Relaxed structures from a DFT study of the asymmetric 51.7° grain boundary (6 -8 5)/(2 0 -1) (Σ25) in fluorite NiSi2

They can include metastable forms and reference structures, such as a clean host or a free molecule. Learned potentials proposed many of the starting structures, and made any amorphous part.

A form of the boundary (127 Ni and 254 Si atoms), relaxed in r2SCAN:
381
Lattice="10.0765 0 0.0031 1.4395 16.094 0.0031 2.5941 6.3287 31.3606" pbc="T T T"
Ni 5.758 8.047 0
Si 2.893 11.455 0.101
Si 2.157 3.411 0.17
Ni 9.334 6.828 0.235
Si 6.478 10.241 0.32
Si 5.752 2.179 0.378
Ni 2.884 5.596 0.539
Si 9.362 0.968 0.607
Si 10.074 9.015 0.564
Ni 6.475 4.365 0.747
Si 4.315 15.848 0.847
Si 3.607 7.788 0.878
Ni 10.053 3.162 0.988
Si 7.921 14.625 1.04
Si 7.176 6.565 1.095
Ni 3.606 1.936 1.257
Si 0.706 5.348 1.331
Si 1.449 13.376 1.3
Ni 7.21 0.707 1.435
Si 5.047 12.2 1.529
Si 4.333 4.122 1.633
Ni 2.15 15.556 1.686
Si 8.634 10.947 1.755
Si 7.899 2.898 1.855
Ni 5.782 14.396 1.899
Si 1.427 1.659 2.029
Si 2.172 9.712 2.049
Ni 9.348 13.134 2.116
Si 5.074 0.478 2.338
Si 5.732 8.525 2.275
Ni 2.9 11.897 2.382
Si 9.332 7.271 2.528
Si 10.066 15.322 2.523
Ni 6.48 10.721 2.576
Si 3.633 14.087 2.749
Si 2.894 6.04 2.829
Ni 10.07 9.455 2.833
Si 6.473 4.846 3.042
Si 7.188 12.903 3.002
Ni 3.592 8.236 3.19
Si 10.802 11.65 3.177
Si 10.05 3.602 3.281
Ni 7.144 7.06 3.352
Si 3.632 2.395 3.548
Si 4.351 10.426 3.473
Ni 10.788 5.787 3.603
Si 7.219 1.184 3.738
Si 7.888 9.244 3.694
Ni 4.356 4.576 3.939
Si 1.413 7.977 3.985
Si 2.158 16.009 3.97
Ni 7.888 3.375 4.148
Si 5.804 14.875 4.203
Ni 1.424 2.088 4.277
Si 5.016 6.766 4.347
Si 8.594 5.571 4.437
Si 9.345 13.612 4.407
Ni 5.12 0.971 4.642
Si 2.166 4.279 4.666
Si 2.934 12.354 4.667
Ni 10.064 15.782 4.801
Si 6.459 11.223 4.868
Ni 3.662 14.531 5.009
Si 10.053 9.936 5.097
Si 9.339 1.866 5.167
Si 5.781 3.156 5.183
Ni 7.18 13.393 5.266
Ni 10.799 12.11 5.413
Si 4.357 16.74 5.356
Si 3.589 8.662 5.51
Si 7.104 7.507 5.649
Ni 4.366 10.855 5.72
Si 11.547 14.298 5.803
Si 7.944 15.549 5.802
Si 10.824 6.214 5.899
Ni 7.868 9.781 5.92
Si 4.367 5.01 6.296
Ni 1.35 8.434 6.257
Si 8.706 12.013 6.409
Si 5.12 13.132 6.434
Si 7.842 3.916 6.531
Si 2.202 10.586 6.45
Si 1.448 2.55 6.562
Ni 8.661 6.104 6.605
Ni 4.956 7.208 6.66
Ni 2.199 4.657 6.863
Si 5.14 1.419 7.024
Si 9.23 8.26 6.976
Si 5.758 9.42 6.976
Si 10.05 16.244 7.17
Ni 9.321 2.354 7.339
Si 3.646 14.967 7.294
Si 2.718 6.868 7.42
Ni 4.371 17.16 7.547
Ni 5.772 3.607 7.578
Si 10.056 4.51 7.656
Si 11.173 12.522 7.657
Si 7.326 13.724 7.682
Si 4.392 11.483 8.017
Ni 11.591 14.744 8.006
Si 8.293 10.281 8.098
Ni 7.932 15.95 8.1
Si 5.998 5.848 8.317
Si 2.162 16.996 8.315
Si 7.307 2.061 8.587
Si 3.569 3.609 8.553
Si 10.796 9.177 8.586
Si 5.665 15.489 8.552
Si 8.027 7.045 8.72
Ni 2.324 10.778 8.656
Ni 5.802 8.149 8.998
Ni 1.707 5.045 9.205
Ni 10.045 11.329 9.224
Si 6.177 10.422 9.445
Si 1.748 7.242 9.714
Si 3.684 8.963 9.669
Si 7.979 12.163 9.684
Si 10.299 13.7 9.699
Si 4.523 17.641 9.747
Si 9.591 5.524 9.799
Si 2.438 15.165 10
Ni 5.158 4.654 10.122
Ni 8.161 14.37 10.242
Ni 9.623 7.819 10.334
Ni 3.985 11.245 10.338
Ni 2.335 17.464 10.493
Si 8.056 16.653 10.609
Si 10.2 18.225 10.738
Si 5.217 6.851 10.784
Si 7.362 8.525 10.759
Si 11.736 11.694 10.822
Si 11.038 3.635 10.894
Si 3.128 5.273 10.911
Si 3.813 13.445 10.9
Si 5.98 15.03 10.867
Si 9.51 10.058 10.985
Ni 3.096 7.581 11.546
Ni 7.362 10.764 11.544
Ni 5.947 17.246 11.529
Ni 8.882 4.306 11.55
Ni 11.618 13.888 11.646
Si 6.681 4.921 11.895
Si 4.58 3.383 11.996
Si 7.387 13.07 12.021
Si 8.863 6.535 12.111
Si 11.008 8.15 12.126
Si 3.163 9.86 12.057
Si 5.271 11.452 12.145
Si 9.49 14.639 12.059
Si 11.636 16.185 12.158
Si 3.807 17.871 12.172
Ni 6.692 7.224 12.606
Ni 9.481 16.873 12.634
Ni 2.399 4.029 12.742
Ni 11.047 10.4 12.699
Ni 5.252 13.737 12.709
Si 8.114 3.013 13.238
Si 10.297 4.613 13.294
Si 2.387 6.259 13.306
Si 4.563 7.88 13.283
Si 6.665 9.456 13.273
Si 8.855 11.056 13.275
Si 10.956 12.619 13.34
Si 3.077 14.292 13.304
Si 5.239 15.965 13.295
Si 7.381 17.543 13.27
Ni 5.985 3.695 13.879
Ni 10.292 6.867 13.921
Ni 4.534 10.127 13.945
Ni 8.791 13.309 13.881
Ni 3.056 16.543 13.93
Si 6.006 5.921 14.416
Si 8.122 7.499 14.445
Si 8.805 15.579 14.443
Si 3.855 4.318 14.482
Si 10.31 9.119 14.479
Si 2.378 10.74 14.489
Si 4.541 12.389 14.477
Si 6.671 13.995 14.499
Si 10.948 17.179 14.456
Si 3.094 18.804 14.497
Ni 9.563 3.308 15.087
Ni 3.866 6.571 15.103
Ni 8.152 9.745 15.064
Ni 2.381 12.985 15.088
Ni 6.685 16.237 15.117
Si 10.277 13.619 15.65
Si 7.412 3.947 15.682
Si 9.587 5.556 15.674
Si 1.687 7.194 15.669
Si 3.842 8.809 15.709
Si 6.012 10.421 15.693
Si 8.107 12.007 15.666
Si 12.432 15.234 15.689
Si 4.532 16.872 15.685
Si 6.707 18.48 15.677
Ni 7.435 6.191 16.242
Ni 11.739 9.442 16.271
Ni 5.968 12.683 16.294
Ni 10.253 15.856 16.255
Ni 4.556 19.119 16.272
Si 11.026 3.624 16.862
Si 3.171 5.249 16.903
Si 5.315 6.849 16.916
Si 7.449 8.433 16.859
Si 9.578 10.039 16.882
Si 11.742 11.688 16.87
Si 3.81 13.309 16.88
Si 5.997 14.929 16.914
Si 8.114 16.507 16.943
Si 10.265 18.11 16.876
Ni 11.064 5.885 17.428
Ni 9.585 12.301 17.414
Ni 3.828 15.561 17.438
Ni 5.329 9.119 17.478
Ni 8.135 18.733 17.48
Si 3.163 9.809 18.018
Si 6.738 4.884 18.089
Si 8.88 6.463 18.063
Si 11.043 8.136 18.055
Si 5.264 11.371 18.083
Si 7.455 12.972 18.086
Si 9.557 14.548 18.076
Si 11.733 16.168 18.053
Si 3.823 17.815 18.065
Si 6.006 19.415 18.121
Ni 8.867 8.691 18.649
Ni 11.721 18.399 18.617
Ni 4.639 5.555 18.725
Ni 3.073 12.028 18.66
Ni 7.427 15.204 18.753
Si 10.312 4.557 19.187
Si 2.484 6.243 19.2
Si 8.848 10.976 19.214
Si 3.112 14.278 19.233
Si 5.257 15.892 19.248
Si 4.63 7.789 19.3
Si 6.733 9.358 19.338
Si 10.957 12.568 19.302
Si 9.539 19.045 19.363
Si 7.439 17.507 19.464
Ni 2.501 8.54 19.713
Ni 8.173 5.182 19.83
Ni 6.758 11.664 19.815
Ni 11.024 14.847 19.813
Ni 5.237 18.121 19.808
Si 4.609 12.37 20.373
Si 10.992 17.155 20.448
Si 8.139 7.398 20.491
Si 10.307 8.982 20.458
Si 2.384 10.734 20.537
Si 3.082 18.793 20.465
Si 3.92 4.203 20.621
Si 6.758 13.903 20.6
Si 8.903 15.577 20.575
Si 6.064 5.775 20.749
Ni 11.784 4.964 20.866
Ni 10.135 11.182 21.02
Ni 4.497 14.609 21.025
Ni 5.959 8.058 21.117
Ni 8.961 17.774 21.237
Si 11.681 7.262 21.359
Si 9.597 4.787 21.611
Si 12.372 15.186 21.644
Si 4.529 16.904 21.56
Si 3.82 8.728 21.66
Si 6.14 10.265 21.675
Si 10.435 13.464 21.69
Si 7.942 12.005 21.914
Ni 4.074 11.099 22.135
Ni 12.412 17.383 22.153
Ni 8.317 14.279 22.361
Si 6.093 15.383 22.639
Ni 11.796 11.65 22.703
Si 8.455 6.938 22.807
Si 3.324 13.251 22.773
Si 10.551 18.818 22.806
Si 6.813 20.367 22.771
Si 11.958 5.432 23.044
Si 8.121 16.58 23.042
Ni 6.188 6.478 23.259
Si 9.728 10.945 23.342
Si 5.827 12.147 23.26
Ni 2.529 7.684 23.352
Si 6.793 8.704 23.677
Si 2.947 9.906 23.702
Si 4.064 17.918 23.703
Ni 9.748 5.268 23.812
Ni 8.348 18.821 23.781
Si 11.402 15.56 23.939
Ni 4.799 20.074 24.02
Si 10.473 7.461 24.065
Si 4.069 6.184 24.189
Si 7.54 4.915 24.332
Si 8.362 13.007 24.382
Si 4.889 14.168 24.383
Ni 11.921 17.771 24.496
Ni 9.164 15.22 24.699
Ni 5.459 16.324 24.754
Si 6.277 18.512 24.828
Si 12.672 19.878 24.797
Si 9 9.296 24.924
Si 5.413 10.415 24.95
Si 11.918 11.842 24.908
Ni 12.769 13.994 25.102
Si 9.752 17.418 25.063
Ni 6.252 12.647 25.438
Si 3.296 16.214 25.459
Si 6.175 6.879 25.557
Si 2.573 8.13 25.556
Ni 9.753 11.573 25.639
Si 7.016 14.921 25.71
Si 10.531 13.766 25.848
Ni 3.32 10.317 25.946
Si 9.763 5.688 26.003
Ni 6.94 9.034 26.092
Si 8.339 19.272 26.176
Si 4.781 20.562 26.192
Ni 10.457 7.897 26.349
Si 4.066 12.492 26.262
Si 7.661 11.205 26.491
Ni 4.055 6.646 26.558
Si 11.186 10.073 26.692
Si 11.954 18.149 26.693
Ni 9 21.457 26.716
Si 5.526 16.856 26.922
Si 4.775 8.816 26.952
Si 9.104 15.662 27.012
Ni 12.695 20.34 27.082
Si 8.316 7.553 27.156
Ni 6.232 19.053 27.211
Si 11.961 6.419 27.389
Si 12.706 14.451 27.373
Ni 9.763 17.852 27.42
Si 6.9 21.244 27.621
Si 6.232 13.184 27.665
Ni 3.332 16.641 27.756
Si 10.488 20.032 27.811
Si 9.769 12.002 27.886
Ni 6.975 15.368 28.007
Si 4.069 18.826 28.078
Si 3.318 10.778 28.181
Ni 10.528 14.192 28.169
Si 7.646 17.582 28.317
Si 6.932 9.525 28.357
Ni 4.05 12.973 28.526
Si 11.225 16.388 28.53
Si 10.487 8.341 28.61
Si 4.053 7.106 28.835
Ni 7.64 11.707 28.783
Si 4.788 15.157 28.83
Si 7.606 5.856 29.018
Ni 11.22 10.53 28.977
Si 8.388 13.903 29.084
Ni 4.772 9.294 29.243
Si 11.947 12.716 29.31
Si 12.693 20.769 29.33
Ni 8.337 8.032 29.459
Si 6.221 19.529 29.504
Si 5.485 11.481 29.604
Ni 11.97 6.872 29.673
Si 9.787 18.306 29.726
Si 9.073 10.227 29.83
Ni 6.91 21.721 29.924
Si 13.413 17.08 30.028
Si 12.671 9.052 30.059
Ni 10.513 20.492 30.102
Si 6.199 7.803 30.319
Si 6.943 15.863 30.263
Ni 4.067 19.266 30.371
Si 9.804 6.58 30.511
Si 10.513 14.64 30.48
Ni 7.645 18.063 30.612
Si 4.046 13.413 30.795
Ni 11.235 16.832 30.819
Si 4.758 21.46 30.752
Si 7.641 12.186 31.039
Si 8.368 20.249 30.981
Ni 4.786 15.6 31.123
Si 11.962 19.017 31.189
Si 11.227 10.973 31.258

A form of the boundary (127 Ni and 254 Si atoms), relaxed in r2SCAN:
381
Lattice="10.0765 0 0.0056 1.4395 16.094 0.0022 2.5557 5.8648 31.2685" pbc="T T T"
Si 2.202 3.414 0.099
Ni 9.343 6.826 0.204
Si 2.884 11.453 0.174
Si 5.758 2.185 0.293
Si 6.463 10.248 0.385
Ni 2.904 5.616 0.494
Si 9.374 0.963 0.589
Si 10.068 9.007 0.58
Ni 6.492 4.361 0.68
Ni 10.09 3.167 0.889
Si 3.616 7.805 0.886
Si 4.335 15.825 0.897
Si 7.188 6.557 1.052
Si 7.909 14.625 1.087
Ni 3.633 1.924 1.206
Si 0.722 5.351 1.272
Ni 7.208 0.722 1.381
Si 1.424 13.369 1.391
Si 4.346 4.119 1.552
Si 5.039 12.191 1.597
Ni 2.15 15.55 1.703
Si 7.926 2.9 1.763
Si 8.617 10.938 1.803
Si 1.442 1.66 1.964
Ni 5.798 14.366 2.022
Si 2.172 9.718 2.08
Ni 9.295 13.128 2.202
Si 5.082 0.462 2.318
Si 5.747 8.536 2.286
Si 9.335 7.277 2.491
Ni 2.897 11.886 2.458
Si 10.046 15.313 2.515
Ni 6.469 10.733 2.658
Si 2.897 6.075 2.782
Ni 10.071 9.443 2.845
Si 3.622 14.082 2.802
Si 6.48 4.835 2.961
Si 10.075 3.605 3.186
Ni 3.617 8.276 3.206
Si 10.778 11.639 3.208
Si 7.191 12.894 3.212
Ni 7.162 7.029 3.307
Si 3.647 2.381 3.487
Ni 10.779 5.796 3.541
Si 4.37 10.463 3.615
Si 7.222 1.173 3.688
Si 7.896 9.227 3.689
Ni 4.353 4.577 3.835
Ni 7.915 3.368 4.037
Si 1.43 7.98 3.957
Si 2.161 16.002 3.977
Ni 1.438 2.095 4.203
Si 5.033 6.77 4.277
Si 5.854 14.813 4.34
Si 8.609 5.56 4.39
Si 9.31 13.571 4.549
Ni 5.131 0.935 4.605
Si 2.162 4.291 4.567
Si 2.95 12.354 4.732
Ni 10.049 15.767 4.77
Si 5.78 3.147 5.019
Si 6.504 11.219 5.016
Si 9.347 1.849 5.075
Si 10.049 9.952 5.12
Ni 3.667 14.536 5.072
Si 4.362 16.762 5.308
Ni 10.826 12.094 5.418
Si 3.646 8.736 5.532
Si 7.122 7.536 5.581
Ni 7.243 13.369 5.659
Si 10.758 6.287 5.838
Si 11.522 14.283 5.801
Ni 7.901 9.714 5.888
Ni 4.427 10.96 5.935
Si 7.942 15.569 5.866
Si 4.301 5.082 6.16
Ni 1.409 8.439 6.204
Si 7.854 3.87 6.359
Si 2.215 10.581 6.45
Si 1.406 2.614 6.478
Si 5.052 13.193 6.503
Ni 8.589 6.073 6.595
Ni 5.009 7.234 6.563
Ni 2.121 4.752 6.734
Si 8.754 11.716 6.768
Si 5.119 1.47 6.929
Si 9.273 8.281 6.905
Si 5.889 9.392 7.029
Si 10.017 16.239 7.122
Ni 9.312 2.342 7.247
Ni 5.705 3.674 7.304
Si 3.546 15.132 7.303
Si 2.768 6.89 7.368
Ni 4.311 17.294 7.462
Si 10.057 4.488 7.572
Si 11.155 12.462 7.643
Si 6.429 5.819 7.75
Si 7.08 13.855 7.998
Ni 11.459 14.709 7.987
Si 3.5 3.506 8.147
Ni 7.919 16.083 8.177
Si 4.257 11.652 8.26
Si 2.107 16.984 8.274
Si 10.683 9.061 8.639
Ni 2.237 10.68 8.648
Si 8.129 7.18 8.665
Si 7.569 1.983 8.758
Ni 4.769 13.971 8.838
Si 5.723 16.049 8.826
Ni 5.887 7.968 8.981
Ni 9.971 11.254 9.119
Ni 1.744 4.936 9.167
Si 5.977 10.267 9.469
Si 7.869 11.832 9.466
Si 7.147 4.187 9.592
Si 3.693 8.68 9.639
Si 9.546 5.355 9.714
Si 1.746 7.133 9.667
Si 10.347 13.558 9.677
Si 4.474 17.879 9.691
Si 2.614 14.982 9.845
Ni 8.149 14.075 10.136
Ni 9.59 7.617 10.341
Ni 3.876 10.853 10.411
Ni 2.452 17.272 10.456
Si 8.112 16.36 10.585
Si 11.043 3.492 10.835
Si 5.16 6.664 10.757
Si 7.329 8.309 10.807
Si 9.448 9.903 10.847
Si 11.672 11.49 10.773
Si 5.981 14.612 10.828
Si 10.361 17.931 10.81
Si 3.215 5.075 10.865
Si 3.89 13.082 10.85
Ni 5.966 16.99 11.296
Ni 8.838 4.097 11.473
Ni 7.303 10.524 11.476
Ni 11.773 13.713 11.532
Ni 3.047 7.377 11.558
Si 6.542 4.699 11.841
Si 4.509 3.169 11.901
Si 7.412 12.787 11.938
Si 9.553 14.393 11.946
Si 8.834 6.321 12.091
Si 10.977 7.945 12.106
Si 3.08 9.589 12.11
Si 5.232 11.191 12.134
Si 11.71 15.975 12.093
Si 3.857 17.624 12.171
Ni 6.65 6.947 12.603
Ni 10.961 10.209 12.629
Ni 9.519 16.606 12.577
Ni 2.362 3.784 12.722
Ni 5.275 13.467 12.705
Si 7.379 17.291 13.118
Si 8.098 2.77 13.171
Si 10.268 4.398 13.236
Si 6.626 9.208 13.228
Si 8.802 10.831 13.207
Si 11.007 12.434 13.242
Si 5.256 15.733 13.17
Si 2.355 6.02 13.269
Si 4.525 7.642 13.267
Si 3.116 14.062 13.286
Ni 5.952 3.439 13.782
Ni 8.832 13.09 13.763
Ni 10.262 6.643 13.886
Ni 4.516 9.885 13.941
Ni 3.083 16.311 13.899
Si 5.96 5.669 14.445
Si 8.086 7.243 14.441
Si 10.259 8.902 14.422
Si 2.337 10.512 14.431
Si 8.82 15.345 14.374
Si 10.967 16.93 14.397
Si 3.828 4.086 14.451
Si 4.55 12.147 14.464
Si 6.712 13.757 14.451
Si 3.084 18.566 14.477
Ni 9.531 3.067 15.008
Ni 8.089 9.508 15.002
Ni 6.685 16.027 14.998
Ni 3.821 6.342 15.081
Ni 2.386 12.743 15.055
Si 7.381 3.707 15.627
Si 9.542 5.314 15.623
Si 11.709 6.965 15.646
Si 8.115 11.782 15.569
Si 10.285 13.392 15.566
Si 2.363 14.994 15.63
Si 6.691 18.251 15.649
Si 3.787 8.567 15.71
Si 5.956 10.176 15.707
Si 4.53 16.645 15.653
Ni 11.685 9.216 16.222
Ni 10.251 15.617 16.195
Ni 7.387 5.932 16.279
Ni 5.983 12.451 16.274
Ni 4.54 18.892 16.268
Si 10.988 3.393 16.8
Si 7.359 8.202 16.825
Si 9.522 9.812 16.812
Si 11.735 11.447 16.846
Si 5.986 14.716 16.835
Si 8.112 16.29 16.832
Si 10.244 17.873 16.825
Si 3.105 5.029 16.879
Si 5.251 6.613 16.902
Si 3.812 13.057 16.854
Ni 9.556 12.074 17.335
Ni 10.989 5.648 17.377
Ni 3.81 15.316 17.39
Ni 5.24 8.869 17.513
Ni 8.12 18.52 17.494
Si 10.955 7.897 17.991
Si 3.065 9.525 18.035
Si 7.446 12.751 18.048
Si 9.547 14.317 18.009
Si 11.717 15.939 18.007
Si 3.804 17.561 18.04
Si 8.815 6.226 18.107
Si 5.269 11.127 18.069
Si 5.973 19.189 18.105
Si 6.693 4.667 18.159
Ni 8.796 8.492 18.571
Ni 3.111 11.75 18.647
Ni 11.71 18.175 18.555
Ni 4.552 5.353 18.7
Ni 7.422 15.012 18.673
Si 10.214 4.335 19.105
Si 8.839 10.768 19.142
Si 2.361 5.983 19.183
Si 10.991 12.369 19.167
Si 3.095 14.014 19.17
Si 5.238 15.638 19.185
Si 4.518 7.566 19.331
Si 6.659 9.171 19.338
Si 7.53 17.26 19.435
Si 9.562 18.79 19.375
Ni 2.298 8.246 19.744
Ni 11.025 14.582 19.718
Ni 6.769 11.435 19.8
Ni 5.233 17.862 19.804
Ni 8.105 4.969 19.98
Si 8.091 7.346 20.448
Si 10.181 8.877 20.426
Si 4.624 12.056 20.429
Si 10.857 16.883 20.411
Si 3.029 18.467 20.441
Si 3.711 4.027 20.466
Si 2.4 10.469 20.503
Si 6.743 13.65 20.47
Si 8.912 15.295 20.519
Si 5.959 5.599 20.691
Ni 11.619 4.687 20.82
Ni 10.195 11.106 20.866
Ni 4.481 14.342 20.936
Ni 5.922 7.884 21.141
Si 11.458 6.976 21.432
Si 9.598 4.08 21.586
Si 3.725 8.401 21.6
Si 10.379 13.279 21.637
Si 12.326 14.826 21.609
Si 4.526 16.604 21.562
Si 6.925 17.772 21.685
Si 6.203 10.127 21.811
Si 8.094 11.692 21.808
Ni 12.327 17.023 22.109
Ni 4.101 10.705 22.157
Ni 8.185 13.991 22.295
Ni 9.303 7.988 22.438
Si 8.349 5.909 22.45
Si 6.503 19.976 22.518
Ni 11.834 11.278 22.628
Si 3.389 12.897 22.637
Si 5.943 14.778 22.611
Si 11.965 4.975 23.002
Si 9.815 10.307 23.016
Ni 6.153 5.876 23.099
Si 10.572 18.453 23.13
Ni 2.613 7.25 23.289
Si 6.991 8.104 23.278
Si 7.642 16.14 23.527
Si 2.916 9.497 23.633
Si 4.015 17.471 23.705
Ni 9.761 4.665 23.814
Si 11.303 15.068 23.908
Si 10.526 6.827 23.973
Ni 8.367 18.285 23.972
Ni 4.759 19.616 24.029
Si 4.054 5.72 24.154
Si 8.182 12.567 24.247
Si 8.953 20.489 24.348
Si 4.799 13.678 24.371
Si 5.318 10.242 24.508
Ni 11.951 17.207 24.542
Ni 9.063 14.725 24.713
Ni 5.482 15.886 24.682
Si 9.02 8.766 24.773
Si 11.857 11.378 24.827
Si 12.665 19.345 24.798
Si 6.218 18.089 24.917
Ni 12.663 13.52 25.072
Si 9.771 16.877 25.116
Ni 9.645 10.999 25.341
Si 6.129 6.39 25.41
Ni 6.17 12.244 25.388
Si 3.313 15.671 25.438
Si 2.55 7.675 25.476
Ni 6.828 8.59 25.617
Si 10.426 13.222 25.744
Si 6.949 14.423 25.695
Ni 3.246 9.865 25.858
Si 9.709 5.196 25.969
Ni 10.404 7.423 26.205
Si 4.022 12.007 26.156
Si 4.724 20.109 26.202
Si 7.567 10.739 26.26
Si 8.291 18.812 26.257
Ni 4.022 6.192 26.506
Si 11.121 9.605 26.545
Si 4.762 8.388 26.728
Si 11.91 17.668 26.709
Ni 8.941 21.024 26.672
Si 8.218 7.145 26.936
Si 5.463 16.399 26.886
Si 9.039 15.189 26.999
Ni 12.634 19.864 27.073
Ni 6.157 18.591 27.24
Si 11.91 5.957 27.3
Si 12.641 13.979 27.319
Ni 9.719 17.382 27.442
Si 6.175 12.732 27.587
Si 6.849 20.786 27.588
Si 9.701 11.496 27.661
Ni 3.293 16.163 27.735
Si 10.425 19.577 27.79
Ni 6.91 14.93 27.97
Si 6.881 9.065 28.064
Si 3.294 10.32 28.068
Ni 10.454 13.683 28.07
Si 3.996 18.354 28.09
Si 7.592 17.124 28.315
Ni 4.001 12.516 28.431
Si 10.45 7.877 28.474
Si 11.174 15.884 28.495
Ni 7.602 11.226 28.618
Si 4.026 6.646 28.761
Ni 11.175 10.073 28.818
Si 4.737 14.682 28.786
Si 8.324 13.422 28.99
Si 8.99 21.496 28.958
Ni 4.777 8.83 29.075
Si 11.899 12.241 29.196
Ni 8.274 7.593 29.255
Si 12.63 20.298 29.313
Si 5.455 11.021 29.473
Si 6.146 19.059 29.513
Ni 11.921 6.409 29.573
Si 9.032 9.768 29.679
Si 9.725 17.839 29.724
Si 12.648 8.59 29.885
Ni 6.863 21.237 29.895
Si 13.349 16.608 30.004
Ni 10.439 20.035 30.071
Si 6.163 7.334 30.189
Si 6.884 15.401 30.225
Si 9.736 6.134 30.379
Si 10.455 14.154 30.39
Ni 3.982 18.792 30.388
Ni 7.58 17.598 30.596
Si 4.003 12.952 30.696
Si 4.697 20.996 30.687
Ni 11.167 16.343 30.782
Si 7.609 11.711 30.892
Si 8.313 19.774 30.984
Si 11.188 10.505 31.102
Ni 4.728 15.133 31.073
Si 11.869 18.545 31.177
Ni 8.314 13.912 31.268
